Relaxed structures from a DFT study of interstitial N in GaN (P63mc)

They can include metastable forms and reference structures, such as a clean host or a free molecule. Learned potentials proposed many of the starting structures, and made any amorphous part.

A periodic cell (Ga78N79, net moment 1 μB), relaxed in HSE06:
157
Lattice="11.1438 -2.7574 5.1846 -1.592 -8.2721 10.3692 6.3679 -5.5148 -10.3692" pbc="T T T"
N 7.988 -6.448 -8.422
Ga 6.423 -7.419 -7.781
Ga 5.047 -4.749 -7.776
N 4.823 -4.621 -5.859
N 6.379 -7.365 -5.828
N 9.556 -7.357 -5.831
N 12.732 -7.348 -5.847
Ga 6.375 -9.196 -5.182
Ga 9.557 -9.19 -5.183
Ga 4.781 -6.444 -5.185
Ga 7.962 -6.438 -5.191
Ga 11.141 -6.432 -5.188
N 3.182 -3.678 -3.318
N 15.985 -9.297 -3.247
N 6.367 -9.194 -3.229
N 9.544 -9.191 -3.227
N 12.727 -9.161 -3.218
N 4.762 -6.437 -3.236
N 7.916 -6.43 -3.239
N 11.036 -6.42 -3.24
N 6.362 -3.672 -3.236
Ga 4.777 -10.112 -2.593
Ga 7.956 -10.115 -2.59
Ga 11.135 -10.118 -2.588
Ga 14.333 -10.088 -2.588
Ga 6.343 -7.354 -2.592
Ga 9.478 -7.353 -2.587
N 13.983 -6.236 -2.595
Ga 4.752 -4.585 -2.629
Ga 7.945 -4.594 -2.599
Ga 12.492 -7.393 -2.468
N 4.773 -4.601 -0.662
N 3.194 -1.852 -0.662
N 6.399 -12.875 -0.642
N 4.772 -10.118 -0.635
N 7.956 -10.112 -0.636
N 11.132 -10.121 -0.635
N 14.321 -10.099 -0.637
N 3.183 -7.368 -0.63
N 6.355 -7.359 -0.638
N 9.52 -7.352 -0.633
N 7.952 -4.601 -0.648
N 11.143 -4.595 -0.636
N 12.634 -7.395 -0.546
Ga 14.31 -6.423 -0.2
Ga 4.808 -11.962 -0.017
Ga 11.144 -11.954 -0.001
Ga 7.978 -11.95 0.001
Ga 14.331 -11.939 -0.008
Ga 6.362 -9.196 0.003
Ga 9.545 -9.19 0.004
Ga 12.719 -9.217 0.037
Ga 4.769 -6.433 -0.007
Ga 7.937 -6.435 0.005
Ga 11.093 -6.423 0.047
Ga 3.188 -3.683 -0.015
Ga 6.361 -3.684 -0.016
Ga 9.543 -3.682 -0.018
Ga 1.611 -0.93 -0.014
N 9.56 -14.707 1.94
N 4.907 -11.953 1.937
N 14.338 -11.948 1.946
N 1.599 -6.442 1.95
N 3.197 -3.686 1.945
N 6.37 -3.683 1.94
N 9.552 -3.697 1.929
N 8.013 -11.945 1.952
N 11.157 -11.946 1.95
N 3.165 -9.203 1.97
N 6.361 -9.193 1.958
N 9.549 -9.188 1.957
N 12.732 -9.208 1.978
N 4.78 -6.433 1.95
N 7.953 -6.434 1.958
N 11.128 -6.432 1.983
Ga 6.456 -12.882 2.594
Ga 9.582 -12.873 2.592
Ga 12.747 -12.856 2.569
Ga 4.774 -10.127 2.598
Ga 7.961 -10.11 2.592
Ga 11.138 -10.109 2.601
Ga 14.326 -10.116 2.601
Ga 6.367 -7.356 2.594
Ga 9.543 -7.353 2.604
Ga 3.197 -7.346 2.593
Ga 12.752 -7.346 2.555
Ga 1.614 -4.612 2.591
Ga 4.785 -4.597 2.592
Ga 7.96 -4.595 2.588
Ga 11.141 -4.598 2.603
Ga 3.204 -1.852 2.585
Ga 6.366 -1.847 2.562
N 14.411 -15.671 4.455
N 6.387 -12.871 4.546
N 9.559 -12.869 4.548
N 12.734 -12.863 4.528
N 7.958 -10.11 4.546
N 11.138 -10.107 4.55
N 12.748 -7.362 4.524
N 3.198 -7.335 4.547
N 6.371 -7.349 4.548
N 1.602 -4.595 4.545
N 4.789 -4.584 4.549
N 7.962 -4.585 4.547
N 11.164 -4.613 4.547
N 4.773 -10.109 4.55
N 1.582 -9.999 4.639
N 9.548 -7.349 4.553
Ga 12.798 -14.741 4.971
Ga 14.322 -11.964 5.195
Ga 4.789 -11.948 5.185
Ga 7.968 -11.946 5.19
Ga 11.143 -11.945 5.184
Ga 3.204 -9.163 5.22
Ga 6.368 -9.189 5.183
Ga 9.545 -9.186 5.184
Ga 12.738 -9.193 5.175
Ga 11.16 -6.451 5.171
Ga 1.598 -6.431 5.184
Ga 4.786 -6.421 5.185
Ga 7.959 -6.425 5.187
Ga 6.376 -3.658 5.191
Ga 9.577 -3.695 5.169
N 13.198 -14.971 6.811
N 7.944 -11.939 7.142
N 11.082 -11.866 7.131
N 6.363 -9.183 7.137
N 9.523 -9.159 7.135
N 11.17 -6.477 7.126
N 1.6 -6.434 7.137
N 4.778 -6.429 7.138
N 7.948 -6.412 7.139
N 3.195 -9.182 7.16
Ga 1.592 -10.131 7.737
Ga 9.535 -12.857 7.779
Ga 4.779 -10.11 7.779
Ga 7.95 -10.102 7.775
Ga 11.113 -10.048 7.774
Ga 0.012 -7.349 7.78
Ga 3.188 -7.349 7.783
Ga 6.369 -7.347 7.776
Ga 9.544 -7.328 7.768
Ga 12.656 -12.638 7.902
N 4.783 -10.114 9.732
N 7.962 -10.107 9.73
N 11.138 -10.084 9.727
N 3.193 -7.357 9.731
N 6.373 -7.351 9.731
N 9.553 -7.335 9.72
Ga 11.11 -11.91 10.411
Ga 3.183 -9.198 10.351
Ga 6.37 -9.19 10.365
Ga 9.552 -9.17 10.355
N 11.13 -11.94 12.347
N 6.381 -9.195 12.324
N 9.574 -9.182 12.301
Ga 8 -10.132 12.899

A periodic cell (Ga78N79, charge +2, net moment 1 μB), relaxed in HSE06:
157
Lattice="11.1438 -2.7574 5.1846 -1.592 -8.2721 10.3692 6.3679 -5.5148 -10.3692" pbc="T T T"
N 7.967 -6.438 -8.416
Ga 6.416 -7.422 -7.779
Ga 5.161 -4.798 -7.665
N 12.71 -7.364 -5.863
N 6.365 -7.354 -5.83
N 9.546 -7.356 -5.83
N 4.79 -4.596 -5.823
Ga 6.372 -9.196 -5.183
Ga 4.773 -6.457 -5.159
Ga 7.955 -6.435 -5.19
Ga 11.124 -6.43 -5.202
N 14.705 -6.731 -3.595
N 6.366 -9.19 -3.231
N 9.544 -9.191 -3.231
N 12.718 -9.189 -3.23
N 15.955 -9.24 -3.24
N 4.764 -6.431 -3.224
N 7.915 -6.426 -3.241
N 11.046 -6.42 -3.242
N 3.182 -3.679 -3.249
N 6.361 -3.669 -3.219
Ga 4.782 -10.109 -2.598
Ga 7.952 -10.115 -2.592
Ga 11.112 -10.148 -2.594
Ga 14.323 -10.102 -2.58
Ga 6.346 -7.357 -2.586
Ga 9.459 -7.357 -2.591
Ga 4.77 -4.593 -2.59
Ga 7.948 -4.595 -2.592
Ga 12.381 -7.495 -2.46
N 6.386 -12.872 -0.639
N 4.773 -10.117 -0.637
N 7.958 -10.109 -0.639
N 11.141 -10.106 -0.642
N 14.325 -10.099 -0.637
N 3.183 -7.364 -0.629
N 6.362 -7.358 -0.637
N 9.542 -7.351 -0.639
N 12.706 -7.363 -0.594
N 4.772 -4.601 -0.644
N 7.956 -4.604 -0.645
N 11.148 -4.599 -0.637
N 3.186 -1.847 -0.643
Ga 4.804 -11.951 -0.025
Ga 7.973 -11.944 -0.005
Ga 11.139 -11.947 -0.009
Ga 14.337 -11.946 -0.012
Ga 3.191 -9.197 -0.003
Ga 6.369 -9.192 0.002
Ga 9.545 -9.19 0.003
Ga 12.73 -9.219 0.036
Ga 4.775 -6.436 -0.002
Ga 7.947 -6.437 0.006
Ga 11.107 -6.419 0.041
Ga 14.321 -6.428 -0.004
Ga 3.185 -3.682 -0.001
Ga 6.365 -3.689 -0.014
Ga 9.542 -3.687 -0.018
Ga 1.601 -0.925 -0.007
N 9.539 -14.7 1.939
N 4.859 -11.947 1.942
N 8 -11.938 1.949
N 11.144 -11.935 1.944
N 14.346 -11.937 1.941
N 6.368 -3.696 1.939
N 9.557 -3.707 1.93
N 3.186 -9.194 1.962
N 6.363 -9.194 1.956
N 9.55 -9.185 1.954
N 12.733 -9.198 1.97
N 1.595 -6.445 1.954
N 4.787 -6.433 1.951
N 7.958 -6.436 1.957
N 11.141 -6.438 1.973
N 3.188 -3.684 1.953
Ga 12.745 -12.815 2.529
Ga 6.324 -1.868 2.52
Ga 6.462 -12.875 2.594
Ga 9.573 -12.867 2.588
Ga 4.789 -10.108 2.612
Ga 7.964 -10.103 2.594
Ga 11.133 -10.101 2.599
Ga 14.326 -10.108 2.605
Ga 6.373 -7.355 2.595
Ga 9.545 -7.354 2.601
Ga 12.737 -7.357 2.594
Ga 3.209 -7.32 2.595
Ga 1.605 -4.608 2.593
Ga 4.777 -4.6 2.592
Ga 7.96 -4.601 2.587
Ga 11.147 -4.605 2.603
Ga 3.187 -1.85 2.586
N 14.399 -15.662 4.453
N 6.372 -12.866 4.545
N 9.555 -12.869 4.548
N 12.738 -12.856 4.518
N 7.958 -10.11 4.546
N 3.189 -7.353 4.546
N 6.371 -7.351 4.548
N 12.742 -7.36 4.543
N 1.594 -4.597 4.544
N 4.778 -4.593 4.548
N 7.961 -4.586 4.549
Ga 12.768 -14.738 4.642
N 1.592 -10.073 4.612
N 4.776 -10.108 4.557
N 11.141 -10.111 4.551
N 9.549 -7.351 4.551
N 11.153 -4.605 4.551
Ga 4.8 -11.93 5.217
Ga 7.963 -11.941 5.189
Ga 11.136 -11.944 5.174
Ga 3.213 -9.172 5.23
Ga 6.376 -9.184 5.191
Ga 9.545 -9.187 5.181
Ga 12.737 -9.194 5.182
Ga 1.596 -6.432 5.185
Ga 4.782 -6.432 5.183
Ga 7.959 -6.431 5.185
Ga 11.15 -6.448 5.175
Ga 3.181 -3.679 5.182
Ga 6.367 -3.68 5.175
Ga 9.565 -3.693 5.162
N 7.947 -11.941 7.142
N 11.103 -11.904 7.135
N 6.363 -9.186 7.144
N 9.525 -9.171 7.135
N 11.155 -6.466 7.128
N 1.599 -6.435 7.135
N 4.775 -6.446 7.136
N 7.951 -6.413 7.141
N 3.188 -9.193 7.163
N 12.305 -14.469 7.434
Ga 9.522 -12.854 7.788
Ga 1.591 -10.115 7.777
Ga 4.781 -10.105 7.795
Ga 7.947 -10.103 7.782
Ga 11.11 -10.048 7.773
Ga 3.182 -7.354 7.781
Ga 6.37 -7.352 7.781
Ga 0.017 -7.35 7.779
Ga 9.541 -7.338 7.77
Ga 12.706 -12.521 7.93
N 4.781 -10.111 9.749
N 7.961 -10.109 9.742
N 11.147 -10.108 9.723
N 3.189 -7.352 9.728
N 6.371 -7.351 9.741
N 9.556 -7.343 9.719
Ga 9.561 -9.177 10.349
Ga 11.112 -11.926 10.411
Ga 3.177 -9.189 10.354
Ga 6.369 -9.189 10.373
N 11.138 -11.947 12.343
N 9.583 -9.181 12.297
N 6.376 -9.194 12.368
Ga 8.027 -10.147 12.861

A periodic cell (Ga78N79, charge -1), relaxed in HSE06:
157
Lattice="11.1438 -2.7574 5.1846 -1.592 -8.2721 10.3692 6.3679 -5.5148 -10.3692" pbc="T T T"
N 7.999 -6.454 -8.422
Ga 6.433 -7.421 -7.777
Ga 5.011 -4.729 -7.818
N 12.728 -7.339 -5.86
N 4.831 -4.625 -5.874
N 6.383 -7.368 -5.823
N 9.556 -7.357 -5.832
Ga 6.376 -9.196 -5.18
Ga 9.561 -9.188 -5.181
Ga 4.78 -6.436 -5.194
Ga 7.964 -6.439 -5.188
Ga 11.145 -6.433 -5.188
N 3.18 -3.676 -3.332
N 16.008 -9.32 -3.242
N 6.365 -9.195 -3.226
N 9.541 -9.192 -3.224
N 12.72 -9.163 -3.213
N 4.76 -6.438 -3.239
N 7.913 -6.431 -3.236
N 11.025 -6.422 -3.245
N 6.362 -3.672 -3.241
Ga 4.773 -10.113 -2.589
Ga 7.955 -10.115 -2.587
Ga 11.139 -10.111 -2.584
Ga 14.339 -10.07 -2.596
Ga 6.339 -7.353 -2.593
Ga 9.482 -7.351 -2.586
Ga 4.743 -4.58 -2.642
Ga 7.945 -4.594 -2.603
Ga 12.523 -7.375 -2.475
N 13.949 -6.213 -2.542
N 4.774 -4.602 -0.666
N 7.952 -4.601 -0.65
N 3.193 -1.852 -0.668
N 6.398 -12.872 -0.639
N 4.769 -10.119 -0.634
N 7.953 -10.112 -0.633
N 11.126 -10.126 -0.631
N 14.319 -10.097 -0.639
N 3.183 -7.373 -0.627
N 6.351 -7.36 -0.638
N 9.511 -7.352 -0.631
N 11.145 -4.595 -0.637
N 12.608 -7.412 -0.526
Ga 14.299 -6.415 -0.305
Ga 4.794 -11.963 -0.002
Ga 7.974 -11.951 0.004
Ga 11.143 -11.956 -0.001
Ga 14.331 -11.934 -0.01
Ga 6.356 -9.197 0.006
Ga 9.543 -9.19 0.005
Ga 12.715 -9.219 0.042
Ga 4.764 -6.434 -0.006
Ga 7.933 -6.434 0.005
Ga 11.09 -6.426 0.049
Ga 3.188 -3.683 -0.02
Ga 6.36 -3.684 -0.018
Ga 9.546 -3.683 -0.022
Ga 1.61 -0.929 -0.015
N 9.563 -14.707 1.934
N 4.937 -11.961 1.943
N 11.158 -11.946 1.947
N 14.338 -11.949 1.943
N 1.602 -6.441 1.949
N 3.201 -3.688 1.942
N 6.372 -3.681 1.936
N 9.55 -3.696 1.924
N 8.022 -11.945 1.954
N 3.167 -9.195 1.975
N 6.36 -9.193 1.96
N 9.548 -9.186 1.96
N 12.732 -9.213 1.984
N 4.78 -6.43 1.952
N 7.95 -6.433 1.959
N 11.122 -6.428 1.988
Ga 12.758 -7.342 2.541
Ga 6.463 -12.888 2.598
Ga 9.587 -12.875 2.593
Ga 12.746 -12.86 2.575
Ga 4.763 -10.141 2.591
Ga 7.958 -10.111 2.592
Ga 11.137 -10.11 2.602
Ga 14.325 -10.118 2.604
Ga 3.196 -7.35 2.596
Ga 6.364 -7.357 2.595
Ga 9.541 -7.351 2.606
Ga 1.619 -4.614 2.591
Ga 4.79 -4.594 2.595
Ga 7.96 -4.591 2.591
Ga 11.137 -4.594 2.608
Ga 3.212 -1.854 2.585
Ga 6.372 -1.842 2.566
N 14.42 -15.676 4.442
N 9.558 -12.866 4.546
N 12.726 -12.858 4.516
N 4.773 -10.107 4.549
N 7.958 -10.109 4.547
N 11.135 -10.103 4.55
N 12.748 -7.362 4.52
N 6.372 -7.347 4.549
N 1.604 -4.594 4.547
N 7.962 -4.581 4.547
N 11.162 -4.612 4.55
N 6.393 -12.873 4.552
N 3.204 -7.325 4.551
N 9.546 -7.346 4.555
N 4.796 -4.576 4.552
N 1.585 -9.967 4.658
Ga 12.812 -14.745 5.037
Ga 4.783 -11.952 5.174
Ga 14.309 -11.979 5.206
Ga 7.971 -11.947 5.193
Ga 11.146 -11.945 5.185
Ga 3.205 -9.156 5.222
Ga 6.365 -9.189 5.181
Ga 9.545 -9.183 5.186
Ga 12.738 -9.193 5.173
Ga 1.598 -6.431 5.185
Ga 4.789 -6.412 5.187
Ga 7.959 -6.417 5.188
Ga 11.162 -6.447 5.171
Ga 9.572 -3.681 5.184
Ga 6.387 -3.634 5.201
N 13.216 -14.983 6.79
N 7.946 -11.938 7.144
N 11.078 -11.853 7.126
N 6.364 -9.181 7.136
N 9.523 -9.153 7.136
N 11.178 -6.483 7.127
N 1.598 -6.434 7.139
N 4.777 -6.426 7.14
N 7.948 -6.407 7.14
N 3.199 -9.179 7.165
Ga 1.59 -10.137 7.722
Ga 9.547 -12.863 7.774
Ga 4.779 -10.111 7.775
Ga 7.953 -10.101 7.772
Ga 11.115 -10.049 7.772
Ga 0.007 -7.347 7.786
Ga 3.189 -7.348 7.783
Ga 6.37 -7.342 7.774
Ga 9.545 -7.322 7.766
Ga 12.657 -12.67 7.894
N 4.784 -10.115 9.728
N 7.962 -10.106 9.727
N 11.135 -10.076 9.726
N 3.191 -7.357 9.731
N 6.373 -7.35 9.728
N 9.553 -7.331 9.719
Ga 3.181 -9.2 10.347
Ga 11.112 -11.905 10.412
Ga 6.37 -9.189 10.361
Ga 9.551 -9.166 10.354
N 6.382 -9.194 12.313
N 9.573 -9.179 12.297
N 11.124 -11.936 12.351
Ga 7.997 -10.129 12.901

A periodic cell (Ga78N79, charge +1, net moment 2 μB), relaxed in HSE06:
157
Lattice="11.1438 -2.7574 5.1846 -1.592 -8.2721 10.3692 6.3679 -5.5148 -10.3692" pbc="T T T"
N 7.98 -6.444 -8.418
Ga 6.417 -7.412 -7.78
Ga 5.052 -4.753 -7.74
N 12.734 -7.355 -5.85
N 6.371 -7.355 -5.828
N 9.557 -7.355 -5.827
N 4.781 -4.596 -5.847
Ga 6.374 -9.193 -5.183
Ga 4.776 -6.445 -5.177
Ga 7.961 -6.437 -5.19
Ga 11.142 -6.433 -5.189
N 3.182 -3.678 -3.256
N 15.971 -9.267 -3.246
N 6.368 -9.192 -3.23
N 9.546 -9.192 -3.227
N 12.726 -9.176 -3.222
N 4.764 -6.432 -3.233
N 7.919 -6.429 -3.24
N 11.045 -6.423 -3.233
N 6.359 -3.672 -3.233
Ga 4.781 -10.112 -2.597
Ga 7.956 -10.115 -2.591
Ga 11.126 -10.133 -2.59
Ga 14.331 -10.099 -2.586
Ga 6.346 -7.356 -2.591
Ga 9.473 -7.356 -2.588
Ga 4.768 -4.593 -2.598
Ga 7.946 -4.595 -2.598
Ga 12.451 -7.447 -2.461
N 6.398 -12.875 -0.642
N 4.775 -10.119 -0.637
N 7.96 -10.112 -0.637
N 11.141 -10.112 -0.638
N 14.325 -10.1 -0.638
N 3.186 -7.366 -0.63
N 6.361 -7.359 -0.638
N 9.537 -7.353 -0.635
N 12.689 -7.373 -0.569
N 4.776 -4.602 -0.646
N 7.956 -4.603 -0.648
N 11.149 -4.599 -0.638
N 3.194 -1.849 -0.645
Ga 4.811 -11.96 -0.024
Ga 11.146 -11.951 -0.004
Ga 7.978 -11.949 -0.001
Ga 14.336 -11.944 -0.009
Ga 3.186 -9.202 0.002
Ga 6.368 -9.195 0.001
Ga 9.547 -9.192 0.004
Ga 12.729 -9.218 0.037
Ga 4.776 -6.436 -0.002
Ga 7.945 -6.436 0.004
Ga 11.106 -6.423 0.041
Ga 14.314 -6.425 -0.029
Ga 3.19 -3.683 -0.003
Ga 6.367 -3.685 -0.011
Ga 9.545 -3.685 -0.02
Ga 1.608 -0.928 -0.007
N 9.556 -14.705 1.944
N 4.872 -11.955 1.939
N 11.152 -11.943 1.948
N 14.342 -11.944 1.944
N 6.373 -3.687 1.943
N 9.558 -3.705 1.926
N 8.002 -11.945 1.952
N 3.176 -9.195 1.965
N 6.363 -9.196 1.956
N 9.551 -9.189 1.957
N 12.735 -9.203 1.975
N 1.599 -6.44 1.954
N 4.786 -6.432 1.953
N 7.958 -6.437 1.956
N 11.138 -6.438 1.976
N 3.196 -3.684 1.952
Ga 6.357 -1.853 2.549
Ga 6.447 -12.879 2.592
Ga 9.577 -12.871 2.593
Ga 12.747 -12.844 2.552
Ga 4.781 -10.12 2.601
Ga 7.963 -10.109 2.592
Ga 11.138 -10.109 2.6
Ga 14.328 -10.114 2.602
Ga 6.372 -7.357 2.594
Ga 9.545 -7.355 2.601
Ga 12.74 -7.357 2.588
Ga 3.204 -7.331 2.594
Ga 1.61 -4.606 2.593
Ga 4.785 -4.597 2.593
Ga 7.963 -4.599 2.586
Ga 11.147 -4.603 2.601
Ga 3.2 -1.849 2.589
N 14.418 -15.676 4.441
N 6.374 -12.869 4.545
N 12.739 -12.862 4.522
N 4.774 -10.11 4.55
N 7.959 -10.112 4.546
N 6.372 -7.352 4.547
N 12.747 -7.362 4.541
N 3.193 -7.347 4.547
N 1.599 -4.594 4.546
N 7.965 -4.588 4.547
N 11.164 -4.613 4.547
N 9.558 -12.87 4.552
N 1.59 -10.059 4.616
N 11.142 -10.111 4.551
N 9.551 -7.351 4.551
N 4.786 -4.589 4.55
Ga 12.806 -14.745 4.843
Ga 4.787 -11.941 5.193
Ga 7.963 -11.946 5.188
Ga 11.143 -11.947 5.182
Ga 3.208 -9.171 5.22
Ga 6.372 -9.189 5.185
Ga 9.547 -9.188 5.182
Ga 12.739 -9.196 5.182
Ga 1.599 -6.43 5.186
Ga 4.785 -6.428 5.184
Ga 7.961 -6.43 5.184
Ga 11.156 -6.45 5.177
Ga 3.188 -3.676 5.185
Ga 6.376 -3.669 5.182
Ga 9.577 -3.699 5.162
N 13.171 -14.957 6.765
N 7.944 -11.94 7.14
N 11.088 -11.872 7.137
N 6.363 -9.186 7.139
N 9.524 -9.161 7.134
N 11.163 -6.467 7.13
N 1.602 -6.435 7.137
N 4.778 -6.438 7.137
N 7.951 -6.414 7.138
N 3.19 -9.189 7.158
N 12.278 -14.442 7.48
Ga 9.527 -12.854 7.782
Ga 1.594 -10.116 7.77
Ga 4.78 -10.109 7.784
Ga 7.95 -10.102 7.776
Ga 11.111 -10.042 7.774
Ga 3.188 -7.352 7.782
Ga 6.371 -7.35 7.777
Ga 0.016 -7.35 7.778
Ga 9.544 -7.331 7.769
Ga 12.68 -12.574 7.908
N 4.784 -10.114 9.737
N 7.965 -10.109 9.732
N 11.147 -10.099 9.726
N 3.195 -7.355 9.73
N 6.374 -7.351 9.733
N 9.557 -7.339 9.72
Ga 11.115 -11.922 10.407
Ga 3.186 -9.194 10.358
Ga 6.372 -9.19 10.365
Ga 9.56 -9.175 10.351
N 11.139 -11.946 12.342
N 6.383 -9.196 12.333
N 9.581 -9.182 12.296
Ga 8.013 -10.14 12.876

A periodic cell (Ga78N79, net moment 1 μB), relaxed in HSE06:
157
Lattice="11.1438 -2.7574 5.1846 -1.592 -8.2721 10.3692 6.3679 -5.5148 -10.3692" pbc="T T T"
N 7.988 -6.447 -8.423
Ga 6.423 -7.418 -7.782
Ga 5.048 -4.747 -7.776
N 4.824 -4.62 -5.859
N 6.379 -7.364 -5.829
N 9.557 -7.356 -5.831
N 12.733 -7.347 -5.848
Ga 6.376 -9.195 -5.183
Ga 9.557 -9.189 -5.184
Ga 4.782 -6.442 -5.185
Ga 7.962 -6.437 -5.191
Ga 11.141 -6.431 -5.189
N 3.182 -3.677 -3.319
N 15.986 -9.296 -3.248
N 6.367 -9.193 -3.229
N 9.545 -9.19 -3.227
N 12.727 -9.161 -3.219
N 4.763 -6.436 -3.237
N 7.917 -6.429 -3.24
N 11.036 -6.419 -3.241
N 6.362 -3.671 -3.237
Ga 4.778 -10.111 -2.594
Ga 7.956 -10.114 -2.591
Ga 11.136 -10.117 -2.588
Ga 14.333 -10.087 -2.589
Ga 6.344 -7.353 -2.593
Ga 9.478 -7.352 -2.588
N 13.983 -6.235 -2.595
Ga 4.752 -4.584 -2.63
Ga 7.946 -4.593 -2.6
Ga 12.492 -7.392 -2.469
N 4.774 -4.6 -0.662
N 3.194 -1.851 -0.663
N 6.4 -12.874 -0.643
N 4.772 -10.117 -0.636
N 7.956 -10.111 -0.636
N 11.132 -10.12 -0.636
N 14.322 -10.098 -0.638
N 3.184 -7.367 -0.631
N 6.355 -7.358 -0.639
N 9.52 -7.352 -0.634
N 7.953 -4.6 -0.648
N 11.144 -4.595 -0.637
N 12.634 -7.394 -0.547
Ga 14.311 -6.422 -0.201
Ga 4.809 -11.961 -0.017
Ga 11.145 -11.953 -0.002
Ga 7.978 -11.949 0
Ga 14.332 -11.939 -0.008
Ga 6.363 -9.195 0.003
Ga 9.545 -9.19 0.003
Ga 12.719 -9.216 0.037
Ga 4.769 -6.433 -0.008
Ga 7.938 -6.434 0.004
Ga 11.093 -6.422 0.046
Ga 3.188 -3.683 -0.015
Ga 6.362 -3.683 -0.017
Ga 9.544 -3.681 -0.019
Ga 1.612 -0.929 -0.014
N 9.56 -14.707 1.939
N 4.908 -11.952 1.936
N 11.157 -11.945 1.95
N 14.338 -11.947 1.945
N 1.6 -6.441 1.949
N 4.78 -6.432 1.949
N 3.197 -3.685 1.944
N 6.37 -3.683 1.94
N 9.552 -3.696 1.928
N 8.013 -11.944 1.951
N 3.166 -9.203 1.969
N 6.362 -9.192 1.957
N 9.55 -9.187 1.957
N 12.733 -9.207 1.977
N 7.953 -6.433 1.957
N 11.128 -6.431 1.982
Ga 6.457 -12.881 2.593
Ga 9.582 -12.873 2.591
Ga 12.747 -12.856 2.568
Ga 4.775 -10.126 2.598
Ga 7.961 -10.109 2.591
Ga 11.138 -10.108 2.6
Ga 14.326 -10.115 2.6
Ga 6.367 -7.355 2.593
Ga 9.543 -7.352 2.603
Ga 3.197 -7.345 2.592
Ga 12.753 -7.345 2.554
Ga 1.614 -4.611 2.59
Ga 4.785 -4.596 2.591
Ga 7.96 -4.594 2.587
Ga 11.142 -4.597 2.602
Ga 3.205 -1.851 2.584
Ga 6.367 -1.846 2.561
N 14.411 -15.67 4.455
N 6.388 -12.871 4.546
N 9.56 -12.868 4.547
N 12.735 -12.862 4.527
N 4.773 -10.108 4.549
N 7.959 -10.109 4.545
N 11.138 -10.107 4.549
N 12.749 -7.361 4.523
N 3.199 -7.335 4.546
N 6.371 -7.348 4.547
N 1.602 -4.594 4.545
N 4.789 -4.583 4.549
N 7.963 -4.584 4.546
N 11.165 -4.612 4.546
N 1.583 -9.998 4.639
N 9.548 -7.348 4.552
Ga 12.798 -14.74 4.971
Ga 14.323 -11.963 5.195
Ga 4.79 -11.947 5.185
Ga 7.969 -11.945 5.189
Ga 11.144 -11.944 5.184
Ga 3.205 -9.162 5.219
Ga 6.369 -9.188 5.183
Ga 9.546 -9.185 5.183
Ga 12.738 -9.192 5.174
Ga 1.598 -6.43 5.183
Ga 4.786 -6.42 5.184
Ga 7.96 -6.424 5.186
Ga 11.16 -6.45 5.17
Ga 6.377 -3.657 5.19
Ga 9.577 -3.694 5.168
N 13.199 -14.97 6.81
N 7.944 -11.938 7.141
N 11.083 -11.866 7.131
N 6.363 -9.182 7.137
N 9.524 -9.158 7.134
N 11.17 -6.476 7.125
N 1.6 -6.433 7.136
N 4.778 -6.428 7.137
N 7.949 -6.411 7.138
N 3.195 -9.181 7.16
Ga 1.593 -10.13 7.736
Ga 9.535 -12.857 7.778
Ga 4.779 -10.109 7.779
Ga 7.951 -10.101 7.774
Ga 11.113 -10.047 7.773
Ga 0.012 -7.348 7.78
Ga 3.189 -7.348 7.782
Ga 6.369 -7.346 7.775
Ga 9.544 -7.327 7.767
Ga 12.657 -12.637 7.902
N 4.784 -10.113 9.731
N 7.962 -10.106 9.729
N 11.138 -10.083 9.726
N 3.194 -7.356 9.73
N 6.373 -7.35 9.73
N 9.553 -7.334 9.719
Ga 11.11 -11.909 10.41
Ga 3.184 -9.197 10.351
Ga 6.37 -9.189 10.364
Ga 9.553 -9.169 10.354
N 11.13 -11.939 12.347
N 6.381 -9.194 12.323
N 9.575 -9.181 12.3
Ga 8 -10.131 12.898
